Relaxed structures from a DFT study of TaCl5 adsorbed on Ru(0001), with a quarter layer of O in hcp hollows (2×2)

They can include metastable forms and reference structures, such as a clean host or a free molecule. Learned potentials proposed many of the starting structures, and made any amorphous part.

A slab (Cl5O4Ru64Ta), relaxed in r2SCAN+rVV10 with the first 32 atoms held:
74
Lattice="10.788 0 0 -5.394 9.3427 0 0 0 28" pbc="T T F"
Ru 0 1.557 5
Ru 2.697 1.557 5
Ru 5.394 1.557 5
Ru 8.091 1.557 5
Ru -1.349 3.893 5
Ru 1.349 3.893 5
Ru 4.045 3.893 5
Ru 6.743 3.893 5
Ru -2.697 6.229 5
Ru 0 6.229 5
Ru 2.697 6.229 5
Ru 5.394 6.229 5
Ru -4.045 8.564 5
Ru -1.349 8.564 5
Ru 1.349 8.564 5
Ru 4.045 8.564 5
Ru 1.349 0.779 7.126
Ru 4.045 0.779 7.126
Ru 6.743 0.779 7.126
Ru 9.44 0.779 7.126
Ru 0 3.114 7.126
Ru 2.697 3.114 7.126
Ru 5.394 3.114 7.126
Ru 8.091 3.114 7.126
Ru -1.349 5.45 7.126
Ru 1.349 5.45 7.126
Ru 4.045 5.45 7.126
Ru 6.743 5.45 7.126
Ru -2.697 7.786 7.126
Ru 0 7.786 7.126
Ru 2.697 7.786 7.126
Ru 5.394 7.786 7.126
Ru 0.008 1.553 9.205
Ru 5.4 1.555 9.232
Ru -2.692 6.225 9.232
Ru 2.703 6.225 9.213
Ru 2.71 1.537 9.256
Ru 8.089 1.53 9.255
Ru -1.327 3.909 9.255
Ru 1.333 3.906 9.259
Ru 4.061 3.904 9.284
Ru 6.719 3.906 9.267
Ru 0.005 6.199 9.273
Ru 5.392 6.21 9.284
Ru -4.022 8.563 9.255
Ru -1.372 8.578 9.268
Ru 1.377 8.575 9.273
Ru 4.026 8.572 9.259
Ru 9.357 0.739 11.325
Ru 1.38 0.76 11.308
Ru 2.677 3.101 11.323
Ru 8.103 3.107 11.259
Ru -0.007 3.206 11.324
Ru 5.406 3.216 11.348
Ru 6.66 5.388 11.348
Ru 0.023 7.772 11.266
Ru 5.395 7.809 11.322
Ru 4.013 0.731 11.372
Ru 6.845 0.73 11.354
Ru -1.255 5.386 11.354
Ru 1.272 5.408 11.353
Ru 4.126 5.404 11.361
Ru -2.672 7.838 11.372
Ru 2.695 7.873 11.353
O 5.473 1.601 12.468
O -2.696 6.138 12.468
O 2.695 6.23 12.482
O 0.001 1.556 12.6
Cl -2.016 8.949 13.493
Cl 2.522 2.883 13.803
Cl 5.506 8.049 13.802
Ta 1.157 0.887 14.106
Cl -0.566 1.879 15.29
Cl 2.067 0.361 16.181

A slab (Cl5O4Ru64Ta), relaxed in r2SCAN+rVV10 with the first 32 atoms held:
74
Lattice="10.788 0 0 -5.394 9.3427 0 0 0 28" pbc="T T F"
Ru 0 1.557 5
Ru 2.697 1.557 5
Ru 5.394 1.557 5
Ru 8.091 1.557 5
Ru -1.349 3.893 5
Ru 1.349 3.893 5
Ru 4.045 3.893 5
Ru 6.743 3.893 5
Ru -2.697 6.229 5
Ru 0 6.229 5
Ru 2.697 6.229 5
Ru 5.394 6.229 5
Ru -4.045 8.564 5
Ru -1.349 8.564 5
Ru 1.349 8.564 5
Ru 4.045 8.564 5
Ru 1.349 0.779 7.126
Ru 4.045 0.779 7.126
Ru 6.743 0.779 7.126
Ru 9.44 0.779 7.126
Ru 0 3.114 7.126
Ru 2.697 3.114 7.126
Ru 5.394 3.114 7.126
Ru 8.091 3.114 7.126
Ru -1.349 5.45 7.126
Ru 1.349 5.45 7.126
Ru 4.045 5.45 7.126
Ru 6.743 5.45 7.126
Ru -2.697 7.786 7.126
Ru 0 7.786 7.126
Ru 2.697 7.786 7.126
Ru 5.394 7.786 7.126
Ru 0.005 1.554 9.23
Ru 5.401 1.555 9.213
Ru -2.692 6.226 9.231
Ru 2.7 6.225 9.204
Ru 2.708 1.537 9.284
Ru 8.096 1.528 9.274
Ru -1.322 3.902 9.272
Ru 1.327 3.897 9.254
Ru 4.071 3.898 9.26
Ru 6.718 3.907 9.271
Ru -0.001 6.207 9.256
Ru 5.408 6.203 9.254
Ru -4.016 8.576 9.269
Ru -1.36 8.579 9.282
Ru 1.37 8.575 9.261
Ru 4.029 8.583 9.252
Ru 9.356 0.719 11.35
Ru 2.698 3.139 11.322
Ru 8.066 3.1 11.267
Ru 1.327 5.436 11.306
Ru 4.136 5.408 11.326
Ru 0.022 7.774 11.322
Ru 5.383 7.779 11.259
Ru -2.706 7.887 11.348
Ru 2.708 7.878 11.323
Ru 1.439 0.714 11.351
Ru 3.973 0.735 11.359
Ru 6.827 0.731 11.355
Ru -0.027 3.166 11.373
Ru 5.396 3.205 11.353
Ru -1.31 5.399 11.372
Ru 6.648 5.409 11.352
O 0.01 1.465 12.468
O 5.41 1.561 12.48
O -2.767 6.273 12.472
O 2.705 6.226 12.598
Cl -0.669 4.275 13.496
Cl 2.59 3.381 13.805
Cl 0.182 7.559 13.801
Ta 1.548 5.563 14.105
Cl 3.276 6.548 15.289
Cl 0.629 5.057 16.181

A slab (Cl5O4Ru64Ta), relaxed in r2SCAN+rVV10 with the first 32 atoms held:
74
Lattice="10.788 0 0 -5.394 9.3427 0 0 0 28" pbc="T T F"
Ru 0 1.557 5
Ru 2.697 1.557 5
Ru 5.394 1.557 5
Ru 8.091 1.557 5
Ru -1.349 3.893 5
Ru 1.349 3.893 5
Ru 4.045 3.893 5
Ru 6.743 3.893 5
Ru -2.697 6.229 5
Ru 0 6.229 5
Ru 2.697 6.229 5
Ru 5.394 6.229 5
Ru -4.045 8.564 5
Ru -1.349 8.564 5
Ru 1.349 8.564 5
Ru 4.045 8.564 5
Ru 1.349 0.779 7.126
Ru 4.045 0.779 7.126
Ru 6.743 0.779 7.126
Ru 9.44 0.779 7.126
Ru 0 3.114 7.126
Ru 2.697 3.114 7.126
Ru 5.394 3.114 7.126
Ru 8.091 3.114 7.126
Ru -1.349 5.45 7.126
Ru 1.349 5.45 7.126
Ru 4.045 5.45 7.126
Ru 6.743 5.45 7.126
Ru -2.697 7.786 7.126
Ru 0 7.786 7.126
Ru 2.697 7.786 7.126
Ru 5.394 7.786 7.126
Ru -0.001 1.556 9.218
Ru 5.403 1.56 9.217
Ru -2.691 6.224 9.217
Ru -0.01 6.206 9.246
Ru 2.708 6.219 9.225
Ru 5.41 6.219 9.245
Ru 2.696 1.547 9.297
Ru 8.097 1.525 9.279
Ru -1.319 3.9 9.275
Ru 1.328 3.886 9.255
Ru 4.062 3.882 9.255
Ru 6.722 3.9 9.262
Ru -4.032 8.579 9.299
Ru -1.369 8.577 9.292
Ru 1.364 8.581 9.252
Ru 4.033 8.585 9.261
Ru 8.093 3.109 11.273
Ru 2.695 3.185 11.32
Ru 5.413 3.19 11.341
Ru 4.137 5.437 11.274
Ru 6.706 5.399 11.332
Ru 1.307 5.464 11.28
Ru 0.01 7.779 11.261
Ru 2.658 7.803 11.296
Ru 5.358 7.755 11.3
Ru 1.426 0.738 11.382
Ru 3.968 0.742 11.375
Ru 6.822 0.743 11.363
Ru 9.353 0.739 11.36
Ru -0.018 3.206 11.354
Ru -1.275 5.4 11.352
Ru -2.699 7.882 11.375
O -0.007 1.561 12.482
O 5.404 1.562 12.488
O -2.678 6.222 12.485
O 1.798 6.655 12.97
Cl 4.757 6.525 13.466
Cl 2.683 3.684 13.724
Ta 2.301 6.085 14.67
Cl 0.269 5.464 15.435
Cl 2.385 8.217 15.467
Cl 3.71 5.256 16.323

A slab (Cl5O4Ru64Ta), relaxed in r2SCAN+rVV10 with the first 32 atoms held:
74
Lattice="10.788 0 0 -5.394 9.3427 0 0 0 28" pbc="T T F"
Ru 0 1.557 5
Ru 2.697 1.557 5
Ru 5.394 1.557 5
Ru 8.091 1.557 5
Ru -1.349 3.893 5
Ru 1.349 3.893 5
Ru 4.045 3.893 5
Ru 6.743 3.893 5
Ru -2.697 6.229 5
Ru 0 6.229 5
Ru 2.697 6.229 5
Ru 5.394 6.229 5
Ru -4.045 8.564 5
Ru -1.349 8.564 5
Ru 1.349 8.564 5
Ru 4.045 8.564 5
Ru 1.349 0.779 7.126
Ru 4.045 0.779 7.126
Ru 6.743 0.779 7.126
Ru 9.44 0.779 7.126
Ru 0 3.114 7.126
Ru 2.697 3.114 7.126
Ru 5.394 3.114 7.126
Ru 8.091 3.114 7.126
Ru -1.349 5.45 7.126
Ru 1.349 5.45 7.126
Ru 4.045 5.45 7.126
Ru 6.743 5.45 7.126
Ru -2.697 7.786 7.126
Ru 0 7.786 7.126
Ru 2.697 7.786 7.126
Ru 5.394 7.786 7.126
Ru 5.397 1.544 9.219
Ru 0.003 1.558 9.225
Ru 1.347 3.906 9.243
Ru -2.685 6.225 9.217
Ru 2.704 6.226 9.215
Ru -4.018 8.56 9.249
Ru 4.021 8.562 9.244
Ru 2.713 1.534 9.261
Ru 8.081 1.542 9.258
Ru -1.346 3.903 9.256
Ru 4.065 3.894 9.298
Ru 6.736 3.892 9.293
Ru 0 6.207 9.266
Ru 5.396 6.2 9.294
Ru -1.375 8.58 9.275
Ru 1.376 8.578 9.276
Ru 1.356 0.726 11.302
Ru 9.432 0.732 11.281
Ru 2.653 3.095 11.301
Ru 8.15 3.076 11.322
Ru 0.037 3.188 11.273
Ru -1.266 5.426 11.341
Ru 1.29 5.449 11.33
Ru -0.003 7.793 11.273
Ru 5.396 7.796 11.259
Ru 2.69 7.861 11.35
Ru 3.962 0.722 11.362
Ru 6.825 0.711 11.357
Ru 5.399 3.191 11.374
Ru 4.136 5.393 11.379
Ru 6.672 5.399 11.374
Ru -2.69 7.862 11.361
O 5.398 1.532 12.478
O -2.682 6.225 12.488
O 2.713 6.237 12.489
O -0.077 0.574 12.967
Cl 1.271 3.196 13.467
Cl 8.565 2.822 13.725
Ta -0.338 1.289 14.667
Cl 3.497 9.177 15.414
Cl 1.544 0.292 15.474
Cl -0.352 2.917 16.326

A slab (Cl5O4Ru64Ta), relaxed in rev-vdW-DF2 with the first 32 atoms held:
74
Lattice="10.8452 0 0 -5.4226 9.3922 0 0 0 28.1484" pbc="T T F"
Ru 0 1.565 5.027
Ru 2.711 1.565 5.027
Ru 5.423 1.565 5.027
Ru 8.134 1.565 5.027
Ru -1.356 3.914 5.027
Ru 1.356 3.914 5.027
Ru 4.066 3.914 5.027
Ru 6.779 3.914 5.027
Ru -2.711 6.262 5.027
Ru 0 6.262 5.027
Ru 2.711 6.262 5.027
Ru 5.423 6.262 5.027
Ru -4.066 8.609 5.027
Ru -1.356 8.609 5.027
Ru 1.356 8.609 5.027
Ru 4.066 8.609 5.027
Ru 1.356 0.783 7.164
Ru 4.066 0.783 7.164
Ru 6.779 0.783 7.164
Ru 9.49 0.783 7.164
Ru 0 3.131 7.164
Ru 2.711 3.131 7.164
Ru 5.423 3.131 7.164
Ru 8.134 3.131 7.164
Ru -1.356 5.479 7.164
Ru 1.356 5.479 7.164
Ru 4.066 5.479 7.164
Ru 6.779 5.479 7.164
Ru -2.711 7.827 7.164
Ru 0 7.827 7.164
Ru 2.711 7.827 7.164
Ru 5.423 7.827 7.164
Ru 2.721 1.548 9.333
Ru 8.138 1.538 9.32
Ru 0.005 1.563 9.28
Ru 5.429 1.563 9.263
Ru -1.332 3.922 9.319
Ru 1.335 3.916 9.303
Ru 4.09 3.919 9.307
Ru 6.755 3.926 9.317
Ru -0.002 6.242 9.304
Ru 5.436 6.239 9.3
Ru -2.707 6.258 9.281
Ru 2.714 6.258 9.253
Ru -4.039 8.622 9.317
Ru -1.365 8.623 9.33
Ru 1.375 8.619 9.309
Ru 4.052 8.627 9.299
Ru 8.106 3.115 11.328
Ru 5.412 7.82 11.32
Ru 1.444 0.719 11.411
Ru 3.996 0.741 11.418
Ru 6.863 0.737 11.414
Ru 9.408 0.725 11.41
Ru -0.029 3.179 11.432
Ru 2.712 3.157 11.387
Ru 5.425 3.22 11.412
Ru -1.32 5.428 11.43
Ru 4.154 5.44 11.384
Ru 6.686 5.439 11.411
Ru 1.338 5.468 11.364
Ru 0.022 7.814 11.387
Ru -2.722 7.926 11.408
Ru 2.723 7.912 11.381
O 0.01 1.473 12.539
O 5.438 1.569 12.547
O -2.782 6.308 12.541
O 2.725 6.259 12.67
Cl -0.654 4.312 13.553
Cl 2.602 3.409 13.866
Cl 0.175 7.591 13.865
Ta 1.557 5.599 14.185
Cl 3.265 6.611 15.387
Cl 0.635 5.048 16.259

A slab (Cl5O4Ru64Ta), relaxed in vdW-DF2 with the first 32 atoms held:
74
Lattice="11.1785 0 0 -5.5893 9.6809 0 0 0 29.0136" pbc="T T F"
Ru 0 1.613 5.181
Ru 2.795 1.613 5.181
Ru 5.589 1.613 5.181
Ru 8.384 1.613 5.181
Ru -1.398 4.034 5.181
Ru 1.398 4.034 5.181
Ru 4.191 4.034 5.181
Ru 6.987 4.034 5.181
Ru -2.795 6.455 5.181
Ru 0 6.455 5.181
Ru 2.795 6.455 5.181
Ru 5.589 6.455 5.181
Ru -4.191 8.874 5.181
Ru -1.398 8.874 5.181
Ru 1.398 8.874 5.181
Ru 4.191 8.874 5.181
Ru 1.398 0.807 7.384
Ru 4.191 0.807 7.384
Ru 6.987 0.807 7.384
Ru 9.782 0.807 7.384
Ru 0 3.227 7.384
Ru 2.795 3.227 7.384
Ru 5.589 3.227 7.384
Ru 8.384 3.227 7.384
Ru -1.398 5.647 7.384
Ru 1.398 5.647 7.384
Ru 4.191 5.647 7.384
Ru 6.987 5.647 7.384
Ru -2.795 8.068 7.384
Ru 0 8.068 7.384
Ru 2.795 8.068 7.384
Ru 5.589 8.068 7.384
Ru 5.595 1.611 9.539
Ru 2.795 6.449 9.535
Ru 0.005 1.616 9.565
Ru 2.806 1.593 9.627
Ru 8.388 1.579 9.61
Ru -1.372 4.043 9.607
Ru 1.375 4.034 9.59
Ru 4.218 4.041 9.596
Ru 6.958 4.05 9.605
Ru -2.785 6.449 9.566
Ru -0.006 6.433 9.591
Ru 5.599 6.427 9.587
Ru -4.16 8.889 9.606
Ru -1.409 8.891 9.623
Ru 1.42 8.887 9.598
Ru 4.172 8.892 9.585
Ru 8.356 3.212 11.666
Ru 2.802 3.257 11.724
Ru 1.376 5.633 11.68
Ru 4.291 5.605 11.745
Ru 0.028 8.059 11.724
Ru 5.574 8.059 11.659
Ru 2.809 8.165 11.739
Ru 1.499 0.736 11.768
Ru 9.687 0.738 11.765
Ru 4.107 0.756 11.775
Ru 7.089 0.752 11.77
Ru -0.025 3.291 11.78
Ru 5.592 3.336 11.768
Ru -1.344 5.592 11.778
Ru 6.878 5.602 11.766
Ru -2.804 8.181 11.764
O 0.005 1.527 12.876
O 5.611 1.621 12.882
O -2.861 6.49 12.876
O 2.765 6.427 13.079
Cl -0.573 4.502 14.066
Cl 2.722 3.598 14.385
Cl 0.278 7.813 14.386
Ta 1.733 5.842 14.729
Cl 3.531 6.897 15.82
Cl 0.858 5.323 16.867
